Relaxed point defects in Ba2ZnO3 (C2/c)

Each is one defect in a periodic cell, named by the atoms that it adds and removes. Nearby atoms may have rearranged, and its site needn't be the most stable one. Unless it was free, the lattice is the bulk crystal's, which may come from another functional.

One interstitial He atom (Ba24HeO36Zn12), relaxed in r2SCAN with the lattice free:
73
Lattice="8.7619 -5.7063 0.0293 8.7619 5.7063 0.0293 22.6089 0 12.6529" pbc="T T T"
O 7.16 -1.113 0.466
O 12.943 -1.125 0.53
O 10.064 4.587 0.464
Ba 10.21 -1.165 0.945
Ba 4.374 -1.214 0.959
Ba 16.027 -1.166 1.01
O 10.502 -3.787 1.697
O 7.516 1.954 1.706
O 13.527 1.957 1.677
Ba 13.162 -3.433 1.931
Ba 10.136 2.369 1.977
Ba 16.09 2.351 1.958
Zn 7.296 0.021 2.093
Zn 18.979 0.01 2.12
Zn 13.116 0.064 2.116
He 11.489 -1.948 3.188
O 20.25 -1.076 3.218
O 8.614 -1.04 3.159
O 14.363 -1.04 3.218
O 17.327 -0.019 3.203
O 11.489 0.365 3.188
O 14.412 5.687 3.203
Zn 15.681 0.021 4.284
Zn 21.522 0.01 4.315
Zn 9.862 0.064 4.261
Ba 15.649 -3.356 4.448
Ba 12.841 2.369 4.4
Ba 18.577 2.273 4.475
O 18.212 -3.749 4.729
O 21.238 1.919 4.71
O 15.461 1.954 4.67
Ba 12.767 -1.165 5.432
Ba 18.603 -1.214 5.418
Ba 24.474 -1.166 5.426
O 15.817 -1.113 5.911
O 21.675 -1.119 5.942
O 18.796 4.581 5.876
O 21.378 -4.577 6.809
O 18.438 1.111 6.811
O 24.269 1.123 6.831
Ba 15.681 1.19 7.295
Ba 21.522 1.178 7.308
Ba 27.355 1.18 7.329
O 18.884 -1.952 8.044
O 24.768 -1.936 8.039
O 21.822 3.775 8.042
Ba 21.495 -2.337 8.285
Ba 27.358 -2.34 8.302
Ba 24.426 3.37 8.296
Zn 18.599 -0.027 8.424
Zn 24.439 -0.024 8.438
Zn 30.286 -0.008 8.462
O 22.793 -0.071 9.515
O 28.637 -0.039 9.531
O 19.872 1.066 9.506
O 25.714 1.066 9.524
O 31.555 1.083 9.544
O 25.711 5.667 9.528
Zn 21.147 -0.024 10.592
Zn 26.987 -0.027 10.606
Zn 32.824 -0.008 10.627
Ba 24.091 -2.337 10.745
Ba 29.922 -2.337 10.763
Ba 26.99 3.366 10.757
O 26.702 -1.952 10.986
O 32.526 -1.931 11.017
O 29.58 3.77 11.02
Ba 24.064 1.178 11.721
Ba 29.905 1.19 11.735
Ba 35.755 1.18 11.76
O 30.079 -4.583 12.229
O 27.148 1.111 12.219
O 32.97 1.129 12.25

La in place of one Ba atom (Ba23LaO36Zn12, charge +1), relaxed in r2SCAN:
72
Lattice="-8.7738 -5.6872 -0.0266 -8.7738 5.6872 -0.0266 0.7608 0 -12.5618" pbc="T T T"
O -6.637 4.727 -12.302
O -9.609 -1.105 -12.158
O -3.714 -1.121 -12.128
Ba -12.385 -1.192 -11.668
Ba -6.552 -1.169 -11.615
Ba -9.493 4.519 -11.649
O -6.305 -3.772 -11.128
O -3.285 1.926 -10.919
O -9.172 1.958 -10.925
Ba -9.451 -3.339 -10.67
Ba -12.428 2.326 -10.698
Ba -6.562 2.36 -10.671
Zn -15.318 0.032 -10.596
Zn -9.472 0.034 -10.54
Zn -3.611 0.024 -10.512
O -8.184 -5.663 -9.482
O -14.061 -1.059 -9.523
O -11.125 0.04 -9.464
O -5.28 0.075 -9.456
O -8.203 -1.065 -9.448
O -2.346 -1.064 -9.416
Zn -12.787 0.02 -8.402
Zn -6.93 0.028 -8.365
Zn -1.058 0.017 -8.345
Ba -6.939 -3.365 -8.204
Ba -9.839 2.339 -8.241
Ba -3.967 2.318 -8.219
O -10.106 -3.754 -7.974
O -13.11 1.933 -8.027
O -7.21 1.945 -7.995
Ba -9.856 -1.171 -7.259
Ba -4.004 -1.185 -7.239
Ba -6.906 4.497 -7.248
O -12.666 -1.121 -6.787
O -6.791 -1.127 -6.753
O -9.681 4.568 -6.749
O -10.031 1.132 -5.861
O -7.057 -4.569 -5.836
O -4.139 1.114 -5.829
Ba -9.863 -4.516 -5.361
Ba -12.83 1.18 -5.375
Ba -6.936 1.164 -5.357
O -9.619 -1.948 -4.62
O -3.703 -1.948 -4.62
O -6.674 3.759 -4.603
Ba -12.794 -2.328 -4.417
Ba -6.981 -2.347 -4.37
Ba -9.873 3.332 -4.416
Zn -9.896 -0.027 -4.259
Zn -15.703 -0.016 -4.243
Zn -4.005 -0.037 -4.221
O -11.559 0.028 -3.191
O -5.668 -0.091 -3.146
O -8.58 0.965 -3.148
O -2.724 1.035 -3.103
O -8.473 -5.57 -3
O -14.523 1.084 -3.049
Zn -7.308 -0.104 -2.059
Zn -13.186 -0.038 -2.077
Zn -1.426 -0.02 -2.047
Ba -7.292 3.316 -1.974
Ba -10.246 -2.331 -1.948
Ba -4.354 -2.347 -1.931
O -13.419 -1.967 -1.737
O -10.462 3.761 -1.71
O -7.545 -2.096 -1.637
La -7.357 -4.505 -0.955
Ba -10.24 1.181 -0.984
Ba -4.426 1.162 -0.964
O -9.775 -4.537 -0.492
O -13.09 1.112 -0.469
O -7.157 1.082 -0.476

La in place of one Ba atom (Ba23LaO36Zn12, charge -1), relaxed in r2SCAN:
72
Lattice="-8.7738 -5.6872 -0.0266 -8.7738 5.6872 -0.0266 0.7608 0 -12.5618" pbc="T T T"
O -9.589 -1.098 -12.15
O -3.836 -1.137 -12.102
O -6.686 4.585 -12.136
Ba -6.603 -1.189 -11.801
Ba -12.334 -1.226 -11.639
Ba -9.51 4.508 -11.625
O -6.319 -3.808 -11.032
O -3.294 1.893 -10.92
O -9.186 1.964 -10.889
Ba -9.43 -3.357 -10.666
Ba -12.483 2.319 -10.684
Ba -6.574 2.306 -10.692
Zn -15.32 -0.004 -10.524
Zn -9.459 0.038 -10.535
Zn -3.658 0.002 -10.506
O -14.039 -1.093 -9.473
O -8.198 -1.083 -9.467
O -11.133 0.046 -9.488
O -8.199 -5.643 -9.435
O -2.381 -1.088 -9.416
O -5.288 0.059 -9.409
Zn -12.762 0.011 -8.385
Zn -6.959 0.025 -8.364
Zn -1.094 -0.001 -8.347
Ba -6.949 -3.349 -8.184
Ba -9.859 2.3 -8.201
Ba -3.961 2.315 -8.213
O -10.124 -3.768 -7.993
O -13.101 1.917 -8.002
O -7.245 1.951 -8.013
Ba -9.837 -1.175 -7.167
Ba -4.076 -1.197 -7.226
Ba -6.908 4.503 -7.247
O -12.596 -1.129 -6.796
O -9.698 4.52 -6.792
O -6.851 -1.11 -6.735
O -7.126 -4.546 -5.851
O -9.944 1.069 -5.758
O -4.134 1.095 -5.847
Ba -9.874 -4.574 -5.352
Ba -12.785 1.124 -5.316
Ba -7.013 1.29 -5.347
O -9.807 -2.105 -4.698
O -6.454 3.852 -4.691
O -3.953 -1.983 -4.613
Ba -12.643 -2.357 -4.421
Ba -10.037 3.428 -4.361
Ba -7.02 -2.308 -4.299
Zn -15.706 0.003 -4.279
Zn -4.123 -0.046 -4.219
Zn -9.651 -0.045 -4.025
O -11.461 0.169 -3.151
O -8.542 1.894 -3.188
O -17.28 0.005 -3.062
O -5.781 0.018 -3.141
O -14.472 0.966 -3.066
O -2.766 0.961 -3.124
Zn -7.665 0.18 -2.376
Zn -13.086 -0.065 -2.067
Zn -1.449 -0.018 -2.017
Ba -7.109 3.461 -1.996
Ba -10.169 -2.352 -1.907
Ba -4.511 -2.384 -1.901
O -13.186 -1.999 -1.71
O -10.701 3.832 -1.617
O -7.384 -2.552 -1.483
Ba -4.493 1.108 -1.012
Ba -10.18 1.292 -1.016
La -7.288 -4.647 -0.906
O -7.237 1.114 -0.561
O -9.776 -4.593 -0.452
O -13.232 1.06 -0.433

La in place of one Ba atom (Ba23LaO36Zn12, atomic moments summing to 0.6 μB), loosely relaxed in r2SCAN:
72
Lattice="-8.7738 -5.6872 -0.0266 -8.7738 5.6872 -0.0266 0.7608 0 -12.5618" pbc="T T T"
O -9.618 -1.121 -12.153
O -6.656 4.605 -12.191
O -3.751 -1.137 -12.116
Ba -12.362 -1.226 -11.654
Ba -6.56 -1.181 -11.727
Ba -9.491 4.497 -11.644
O -6.294 -3.808 -11.069
O -9.176 1.943 -10.918
O -3.262 1.905 -10.914
Ba -9.419 -3.352 -10.67
Ba -12.439 2.313 -10.682
Ba -6.552 2.318 -10.689
Zn -15.312 -0.001 -10.552
Zn -9.467 0.023 -10.541
Zn -3.616 0.009 -10.51
O -14.038 -1.088 -9.489
O -8.19 -1.08 -9.473
O -11.122 0.036 -9.467
O -8.183 -5.667 -9.447
O -2.345 -1.07 -9.41
O -5.269 0.048 -9.441
Zn -12.767 0.007 -8.388
Zn -6.929 0.011 -8.382
Zn -1.069 0.025 -8.339
Ba -6.935 -3.351 -8.213
Ba -9.859 2.344 -8.235
Ba -3.96 2.318 -8.224
O -10.107 -3.745 -7.975
O -13.104 1.918 -8.013
O -7.227 1.932 -8.008
Ba -6.901 4.494 -7.256
Ba -9.831 -1.162 -7.241
Ba -4.02 -1.194 -7.242
O -12.621 -1.136 -6.783
O -6.803 -1.122 -6.745
O -9.693 4.58 -6.75
O -7.085 -4.56 -5.851
O -10.042 1.122 -5.867
O -4.139 1.106 -5.833
Ba -9.851 -4.503 -5.354
Ba -12.8 1.155 -5.358
Ba -6.939 1.219 -5.388
O -3.821 -1.957 -4.613
O -9.618 -1.927 -4.64
O -6.565 3.779 -4.648
Ba -12.703 -2.337 -4.4
Ba -9.939 3.384 -4.396
Ba -6.964 -2.346 -4.301
Zn -15.696 -0.023 -4.275
Zn -9.8 0.02 -4.191
Zn -4.06 -0.038 -4.21
O -8.608 1.403 -3.279
O -11.499 0.056 -3.164
O -17.268 0.04 -3.079
O -5.747 -0.046 -3.135
O -14.474 1.006 -3.096
O -2.737 1.006 -3.123
Zn -7.494 0.071 -2.177
Zn -13.14 -0.059 -2.08
Zn -1.429 -0.015 -2.036
Ba -7.266 3.359 -2.007
Ba -4.422 -2.382 -1.906
Ba -10.118 -2.34 -1.919
O -13.371 -1.98 -1.733
O -10.542 3.784 -1.686
O -7.353 -2.495 -1.507
Ba -10.239 1.207 -0.999
Ba -4.435 1.151 -0.975
La -7.281 -4.633 -0.933
O -9.769 -4.584 -0.47
O -13.163 1.071 -0.451
O -7.141 1.143 -0.513

La in place of one Ba atom (Ba23LaO36Zn12, charge +1), relaxed in HSE06:
72
Lattice="-8.7738 -5.6872 -0.0266 -8.7738 5.6872 -0.0266 0.7608 0 -12.5618" pbc="T T T"
O -6.643 4.74 -12.305
O -9.623 -1.099 -12.164
O -3.727 -1.121 -12.132
Ba -12.381 -1.193 -11.676
Ba -9.486 4.514 -11.655
Ba -6.546 -1.174 -11.622
O -6.286 -3.76 -11.149
O -3.264 1.927 -10.931
O -9.153 1.966 -10.935
Ba -9.451 -3.335 -10.678
Ba -12.432 2.326 -10.708
Ba -6.567 2.349 -10.664
Zn -15.319 0.043 -10.596
Zn -9.472 0.037 -10.54
Zn -3.606 0.02 -10.513
O -8.185 -5.642 -9.482
O -14.064 -1.062 -9.525
O -8.202 -1.073 -9.45
O -11.125 0.058 -9.465
O -5.276 0.082 -9.459
O -2.341 -1.073 -9.416
Zn -12.787 0.021 -8.404
Zn -6.923 0.021 -8.365
Zn -1.057 0.021 -8.345
Ba -6.94 -3.362 -8.185
Ba -9.833 2.34 -8.237
Ba -3.963 2.317 -8.216
O -10.123 -3.744 -7.967
O -13.132 1.938 -8.022
O -7.227 1.943 -7.983
Ba -9.864 -1.17 -7.256
Ba -4.006 -1.188 -7.235
Ba -6.91 4.493 -7.239
O -12.653 -1.121 -6.787
O -6.774 -1.127 -6.746
O -9.662 4.573 -6.746
O -10.047 1.131 -5.858
O -7.071 -4.566 -5.832
O -4.156 1.113 -5.826
Ba -9.861 -4.509 -5.367
Ba -12.823 1.18 -5.381
Ba -6.931 1.167 -5.361
O -9.599 -1.957 -4.626
O -3.684 -1.959 -4.629
O -6.655 3.755 -4.604
Ba -12.797 -2.33 -4.418
Ba -6.982 -2.35 -4.368
Ba -9.878 3.33 -4.42
Zn -9.9 -0.032 -4.255
Zn -15.704 -0.014 -4.239
Zn -4.005 -0.043 -4.218
O -11.563 0.008 -3.19
O -5.668 -0.108 -3.147
O -8.582 0.973 -3.149
O -2.723 1.038 -3.103
O -8.467 -5.585 -2.992
O -14.533 1.096 -3.04
Zn -7.309 -0.104 -2.06
Zn -13.192 -0.038 -2.079
Zn -1.423 -0.029 -2.053
Ba -7.286 3.326 -1.97
Ba -10.24 -2.334 -1.949
Ba -4.362 -2.35 -1.925
O -13.434 -1.974 -1.731
O -10.488 3.751 -1.703
O -7.562 -2.103 -1.632
Ba -10.241 1.187 -0.984
Ba -4.438 1.166 -0.963
La -7.371 -4.498 -0.949
O -9.763 -4.534 -0.502
O -13.068 1.11 -0.468
O -7.144 1.081 -0.473

La in place of one Ba atom (Ba23LaO36Zn12, charge -1), relaxed in HSE06:
72
Lattice="-8.7738 -5.6872 -0.0266 -8.7738 5.6872 -0.0266 0.7608 0 -12.5618" pbc="T T T"
O -9.601 -1.1 -12.154
O -3.852 -1.135 -12.106
O -6.7 4.586 -12.142
Ba -6.598 -1.187 -11.803
Ba -12.328 -1.228 -11.645
Ba -9.505 4.503 -11.632
O -6.302 -3.806 -11.043
O -3.274 1.899 -10.929
O -9.168 1.966 -10.9
Ba -9.433 -3.356 -10.666
Ba -12.486 2.321 -10.687
Ba -6.579 2.306 -10.695
Zn -15.323 -0.007 -10.526
Zn -9.46 0.034 -10.535
Zn -3.656 0.002 -10.506
O -14.041 -1.1 -9.472
O -8.198 -1.091 -9.466
O -11.132 0.062 -9.485
O -8.198 -5.631 -9.434
O -2.378 -1.095 -9.416
O -5.286 0.074 -9.41
Zn -12.763 0.01 -8.384
Zn -6.956 0.022 -8.364
Zn -1.091 -0.004 -8.343
Ba -6.951 -3.349 -8.174
Ba -9.856 2.304 -8.198
Ba -3.959 2.317 -8.208
O -10.144 -3.767 -7.985
O -13.124 1.92 -7.994
O -7.262 1.954 -8.003
Ba -9.843 -1.176 -7.162
Ba -4.082 -1.199 -7.22
Ba -6.91 4.5 -7.238
O -12.579 -1.128 -6.792
O -9.681 4.519 -6.784
O -6.838 -1.111 -6.733
O -4.15 1.094 -5.851
O -7.144 -4.548 -5.85
O -9.954 1.068 -5.769
Ba -9.876 -4.573 -5.356
Ba -12.773 1.127 -5.317
Ba -7.011 1.295 -5.35
O -9.801 -2.117 -4.709
O -6.435 3.848 -4.701
O -3.932 -1.99 -4.622
Ba -12.644 -2.361 -4.425
Ba -10.036 3.422 -4.363
Ba -7.023 -2.306 -4.305
Zn -15.706 0.002 -4.277
Zn -4.119 -0.047 -4.221
Zn -9.664 -0.052 -4.034
O -11.466 0.155 -3.152
O -8.537 1.908 -3.188
O -17.281 -0.011 -3.062
O -5.774 0.005 -3.144
O -14.474 0.973 -3.063
O -2.763 0.967 -3.124
Zn -7.656 0.19 -2.377
Zn -13.085 -0.061 -2.065
Zn -1.448 -0.02 -2.016
Ba -7.108 3.464 -1.992
Ba -10.167 -2.351 -1.905
Ba -4.512 -2.386 -1.899
O -13.205 -2.003 -1.704
O -10.72 3.828 -1.605
O -7.393 -2.55 -1.477
Ba -4.504 1.113 -1.011
Ba -10.18 1.296 -1.018
La -7.295 -4.638 -0.907
O -7.226 1.115 -0.551
O -9.763 -4.592 -0.45
O -13.215 1.062 -0.426

La in place of one Ba atom (Ba23LaO36Zn12, atomic moments summing to 0.5 μB), loosely relaxed in HSE06:
72
Lattice="-8.7738 -5.6872 -0.0266 -8.7738 5.6872 -0.0266 0.7608 0 -12.5618" pbc="T T T"
O -6.67 4.607 -12.198
O -9.628 -1.127 -12.15
O -3.765 -1.138 -12.118
Ba -12.359 -1.227 -11.658
Ba -6.548 -1.208 -11.737
Ba -9.482 4.499 -11.645
O -6.275 -3.807 -11.074
O -9.16 1.948 -10.932
O -3.247 1.908 -10.924
Ba -9.419 -3.357 -10.679
Ba -12.454 2.31 -10.695
Ba -6.568 2.328 -10.684
Zn -15.317 -0.003 -10.553
Zn -9.461 0.022 -10.539
Zn -3.615 0.006 -10.511
O -14.038 -1.094 -9.486
O -8.185 -1.092 -9.472
O -11.117 0.059 -9.464
O -8.184 -5.649 -9.445
O -2.346 -1.081 -9.409
O -5.268 0.068 -9.444
Zn -12.764 0.009 -8.387
Zn -6.926 0.013 -8.384
Zn -1.068 0.02 -8.337
Ba -6.929 -3.352 -8.193
Ba -9.841 2.343 -8.234
Ba -3.954 2.321 -8.219
O -10.125 -3.741 -7.97
O -13.118 1.926 -8.012
O -7.244 1.94 -7.998
Ba -9.836 -1.155 -7.234
Ba -4.036 -1.19 -7.233
Ba -6.908 4.5 -7.249
O -12.602 -1.136 -6.781
O -6.79 -1.122 -6.751
O -9.679 4.575 -6.745
O -7.103 -4.555 -5.851
O -10.064 1.128 -5.871
O -4.15 1.112 -5.838
Ba -9.844 -4.508 -5.362
Ba -12.8 1.158 -5.363
Ba -6.928 1.218 -5.394
O -6.547 3.781 -4.659
O -3.805 -1.969 -4.62
O -9.594 -1.929 -4.639
Ba -12.721 -2.341 -4.4
Ba -9.945 3.39 -4.396
Ba -6.954 -2.337 -4.318
Zn -15.698 -0.018 -4.275
Zn -9.809 0.029 -4.195
Zn -4.057 -0.04 -4.216
O -8.603 1.415 -3.281
O -11.502 0.032 -3.164
O -5.74 -0.059 -3.144
O -17.267 0.019 -3.075
O -14.479 1.006 -3.087
O -2.733 1.009 -3.127
Zn -7.476 0.095 -2.177
Zn -13.142 -0.071 -2.08
Zn -1.43 -0.026 -2.038
Ba -7.252 3.362 -2.007
Ba -4.448 -2.382 -1.897
Ba -10.121 -2.342 -1.905
O -13.383 -1.998 -1.724
O -10.57 3.772 -1.668
O -7.374 -2.489 -1.51
Ba -4.439 1.15 -0.981
Ba -10.246 1.199 -0.995
La -7.292 -4.609 -0.928
O -9.76 -4.588 -0.473
O -7.123 1.146 -0.497
O -13.142 1.063 -0.449

F in place of one O atom (Ba24FO35Zn12, charge -1), relaxed in r2SCAN:
72
Lattice="-8.7738 -5.6872 -0.0266 -8.7738 5.6872 -0.0266 0.7608 0 -12.5618" pbc="T T T"
O -3.777 -1.107 -12.152
O -6.757 4.573 -12.16
O -9.489 -1.086 -11.991
Ba -9.514 4.55 -11.66
Ba -6.641 -1.272 -11.598
Ba -12.34 -1.117 -11.6
O -9.412 2.112 -11.009
O -6.12 -3.808 -10.95
O -3.573 1.961 -10.915
Ba -9.722 -3.506 -10.709
Ba -6.583 2.346 -10.691
Ba -12.305 2.355 -10.705
Zn -15.335 0.019 -10.575
Zn -3.754 0.025 -10.525
Zn -9.207 0.161 -10.315
O -14.023 -0.976 -9.453
O -11.036 -0.077 -9.455
O -8.214 -5.618 -9.442
F -8.213 -2.088 -9.444
O -2.401 -0.978 -9.436
O -5.384 -0.08 -9.437
Zn -7.211 0.159 -8.571
Zn -12.665 0.024 -8.367
Zn -1.093 0.018 -8.312
Ba -6.701 -3.505 -8.179
Ba -9.837 2.344 -8.198
Ba -4.119 2.355 -8.185
O -12.849 1.96 -7.974
O -10.305 -3.808 -7.937
O -7.008 2.11 -7.882
Ba -9.783 -1.271 -7.291
Ba -4.083 -1.115 -7.288
Ba -6.91 4.548 -7.231
O -6.932 -1.087 -6.896
O -12.644 -1.107 -6.739
O -9.668 4.571 -6.729
O -9.973 1.104 -5.869
O -7.063 -4.527 -5.793
O -4.201 1.12 -5.824
Ba -9.878 -4.502 -5.36
Ba -12.738 1.178 -5.351
Ba -6.956 1.171 -5.42
O -9.57 -1.952 -4.599
O -3.752 -1.937 -4.63
O -6.643 3.753 -4.597
Ba -12.804 -2.335 -4.398
Ba -6.959 -2.294 -4.404
Ba -9.873 3.348 -4.385
Zn -9.849 -0.03 -4.255
Zn -15.702 -0.018 -4.245
Zn -4.024 -0.028 -4.234
O -11.512 -0.033 -3.187
O -14.428 1.074 -3.167
O -8.59 1.067 -3.162
O -2.754 1.077 -3.162
O -8.591 5.631 -3.164
O -5.668 -0.033 -3.141
Zn -13.157 -0.031 -2.096
Zn -7.328 -0.028 -2.07
Zn -1.481 -0.018 -2.085
Ba -10.226 -2.294 -1.923
Ba -4.38 -2.338 -1.929
Ba -7.311 3.348 -1.943
O -13.432 -1.939 -1.696
O -7.612 -1.95 -1.728
O -10.54 3.753 -1.732
Ba -7.303 -4.499 -0.968
Ba -4.442 1.178 -0.976
Ba -10.226 1.17 -0.905
O -10.118 -4.525 -0.536
O -12.981 1.117 -0.503
O -7.208 1.106 -0.457

F in place of one O atom (Ba24FO35Zn12, atomic moments summing to 0.6 μB), loosely relaxed in r2SCAN:
72
Lattice="-8.7738 -5.6872 -0.0266 -8.7738 5.6872 -0.0266 0.7608 0 -12.5618" pbc="T T T"
O -3.806 -1.121 -12.142
O -6.727 4.561 -12.142
O -9.52 -1.096 -12.044
Ba -12.404 -1.164 -11.63
Ba -6.621 -1.223 -11.628
Ba -9.51 4.533 -11.649
O -9.337 2.056 -10.97
O -6.197 -3.779 -10.935
O -3.51 1.933 -10.901
Ba -9.65 -3.454 -10.676
Ba -6.588 2.336 -10.679
Ba -12.373 2.359 -10.696
Zn -15.337 0.022 -10.564
Zn -3.718 0.009 -10.516
Zn -9.42 0.142 -10.509
O -14.038 -1.01 -9.456
O -8.213 -5.62 -9.444
F -8.211 -1.784 -9.444
O -2.387 -1.007 -9.433
O -11.047 -0.092 -9.446
O -5.376 -0.091 -9.441
Zn -12.706 0.002 -8.371
Zn -7.002 0.142 -8.378
Zn -1.089 0.024 -8.324
Ba -6.774 -3.457 -8.211
Ba -9.835 2.336 -8.21
Ba -4.049 2.359 -8.193
O -10.227 -3.777 -7.954
O -12.914 1.927 -7.989
O -7.085 2.057 -7.919
Ba -9.803 -1.226 -7.26
Ba -4.018 -1.164 -7.259
Ba -6.914 4.535 -7.239
O -6.902 -1.096 -6.844
O -12.617 -1.124 -6.743
O -9.696 4.562 -6.747
O -9.982 1.113 -5.867
O -7.064 -4.545 -5.821
O -4.196 1.115 -5.843
Ba -9.875 -4.516 -5.359
Ba -12.764 1.169 -5.353
Ba -6.955 1.187 -5.348
O -9.572 -1.949 -4.606
O -3.745 -1.941 -4.626
O -6.642 3.754 -4.61
Ba -12.792 -2.338 -4.391
Ba -6.941 -2.309 -4.402
Ba -9.88 3.357 -4.387
Zn -15.702 -0.018 -4.25
Zn -9.853 -0.028 -4.256
Zn -4.018 -0.027 -4.239
O -11.508 -0.024 -3.177
O -5.67 -0.022 -3.154
O -14.431 1.07 -3.166
O -8.589 1.065 -3.163
O -2.749 1.071 -3.162
O -8.591 5.644 -3.165
Zn -13.16 -0.03 -2.092
Zn -7.32 -0.026 -2.072
Zn -1.478 -0.018 -2.078
Ba -10.242 -2.308 -1.926
Ba -4.392 -2.338 -1.935
Ba -7.302 3.359 -1.942
O -13.437 -1.942 -1.701
O -7.607 -1.946 -1.721
O -10.541 3.755 -1.718
Ba -7.307 -4.517 -0.971
Ba -10.229 1.187 -0.979
Ba -4.417 1.171 -0.974
O -10.119 -4.546 -0.506
O -12.987 1.113 -0.487
O -7.2 1.115 -0.46

F in place of one O atom (Ba24FO35Zn12, charge +1), relaxed in r2SCAN:
72
Lattice="-8.7738 -5.6872 -0.0266 -8.7738 5.6872 -0.0266 0.7608 0 -12.5618" pbc="T T T"
O -9.633 -1.123 -12.14
O -3.746 -1.127 -12.119
O -6.756 4.567 -12.135
Ba -12.36 -1.199 -11.669
Ba -9.523 4.486 -11.716
Ba -6.55 -1.175 -11.64
O -6.358 -3.762 -10.869
O -3.319 1.943 -10.885
O -9.206 1.951 -10.906
Ba -9.474 -3.328 -10.709
Ba -12.416 2.333 -10.678
Ba -6.57 2.321 -10.675
Zn -15.179 0.033 -10.65
Zn -9.478 0.034 -10.529
Zn -3.621 0.033 -10.52
O -14.098 -1.041 -9.459
O -11.14 0.02 -9.458
O -8.202 -1.047 -9.447
O -2.307 -1.04 -9.435
O -5.265 0.02 -9.436
F -8.201 5.652 -9.45
Zn -12.784 0.033 -8.375
Zn -6.927 0.036 -8.366
Ba -6.933 -3.328 -8.185
Zn -1.229 0.033 -8.242
Ba -9.834 2.322 -8.221
Ba -3.987 2.332 -8.217
O -10.046 -3.763 -8.027
O -13.086 1.943 -8.01
O -7.199 1.952 -7.989
Ba -9.855 -1.178 -7.255
Ba -4.045 -1.199 -7.227
Ba -6.884 4.487 -7.179
O -12.658 -1.127 -6.776
O -6.77 -1.122 -6.755
O -9.646 4.566 -6.76
O -7.069 -4.57 -5.853
O -9.998 1.115 -5.87
O -4.125 1.116 -5.866
Ba -12.784 1.177 -5.367
Ba -6.938 1.175 -5.353
Ba -9.842 -4.493 -5.331
O -9.57 -1.938 -4.635
O -3.719 -1.941 -4.622
O -6.639 3.751 -4.622
Ba -12.788 -2.336 -4.394
Ba -6.942 -2.326 -4.373
Ba -9.87 3.348 -4.384
Zn -15.696 -0.019 -4.256
Zn -9.856 -0.024 -4.251
Zn -4.001 -0.026 -4.242
O -11.508 -0.021 -3.168
O -5.657 -0.021 -3.166
O -14.429 1.072 -3.18
O -8.582 1.067 -3.167
O -2.735 1.072 -3.154
O -8.583 5.672 -3.167
Zn -13.164 -0.026 -2.092
Zn -7.309 -0.024 -2.083
Zn -1.469 -0.019 -2.078
Ba -10.224 -2.326 -1.962
Ba -7.294 3.349 -1.95
Ba -4.376 -2.337 -1.939
O -13.445 -1.941 -1.711
O -7.594 -1.939 -1.698
O -10.526 3.75 -1.713
Ba -7.322 -4.495 -1.003
Ba -10.228 1.174 -0.98
Ba -4.381 1.177 -0.967
O -10.095 -4.57 -0.48
O -13.04 1.115 -0.468
O -7.168 1.115 -0.465

One interstitial H atom (Ba24HO36Zn12, charge +1), loosely relaxed in r2SCAN:
73
Lattice="-8.7738 -5.6872 -0.0266 -8.7738 5.6872 -0.0266 0.7608 0 -12.5618" pbc="T T T"
O -6.677 4.594 -12.15
O -3.824 -1.168 -12.149
O -9.626 -1.143 -12.119
Ba -12.422 -1.18 -11.625
Ba -6.598 -1.192 -11.637
Ba -9.47 4.499 -11.635
O -6.259 -3.741 -10.937
O -9.192 1.913 -10.892
O -3.36 1.912 -10.908
Ba -12.401 2.318 -10.674
Ba -6.561 2.329 -10.655
Ba -9.511 -3.382 -10.634
Zn -15.318 0.031 -10.555
Zn -9.474 -0.003 -10.505
Zn -3.635 -0.011 -10.532
O -5.305 -0.02 -9.503
O -8.195 -5.667 -9.445
O -8.193 -1.114 -9.447
O -2.339 -1.054 -9.437
O -14.047 -1.044 -9.446
O -11.087 -0.038 -9.389
Zn -6.917 -0.002 -8.389
Ba -6.873 -3.389 -8.26
Zn -12.749 0 -8.343
Zn -1.064 0.017 -8.316
Ba -9.841 2.306 -8.213
Ba -3.984 2.318 -8.215
O -13.022 1.923 -7.977
O -7.21 1.91 -7.992
O -10.138 -3.758 -7.948
Ba -3.962 -1.177 -7.259
Ba -6.929 4.493 -7.252
Ba -9.787 -1.207 -7.229
O -6.756 -1.15 -6.789
O -12.577 -1.163 -6.738
O -9.711 4.573 -6.73
O -7.08 -4.594 -5.878
O -9.956 1.061 -5.834
O -4.179 1.111 -5.844
Ba -12.7 1.129 -5.375
Ba -6.969 1.155 -5.391
Ba -9.802 -4.465 -5.313
O -3.735 -1.959 -4.632
O -6.65 3.734 -4.628
Ba -6.659 -2.375 -4.535
Ba -12.885 -2.367 -4.429
Ba -9.858 3.369 -4.388
O -9.277 -1.91 -4.291
Zn -15.7 -0.03 -4.279
Zn -9.808 -0.013 -4.167
Zn -3.998 -0.036 -4.244
O -11.505 -0.026 -3.17
O -14.425 1.046 -3.185
O -8.577 1.202 -3.156
O -8.575 5.622 -3.158
O -5.646 -0.094 -3.138
O -2.749 1.036 -3.137
H -8.362 -1.848 -2.787
Zn -13.165 -0.031 -2.089
Zn -1.457 -0.031 -2.053
Zn -7.291 0.128 -2.147
Ba -10.58 -2.374 -1.851
Ba -4.278 -2.376 -1.93
O -7.851 -1.835 -1.93
Ba -7.297 3.401 -1.935
O -13.414 -1.962 -1.709
O -10.512 3.738 -1.697
Ba -7.343 -4.5 -0.978
Ba -4.435 1.12 -0.93
Ba -10.206 1.162 -0.948
O -10.069 -4.58 -0.462
O -13.005 1.107 -0.478
O -7.176 1.097 -0.459
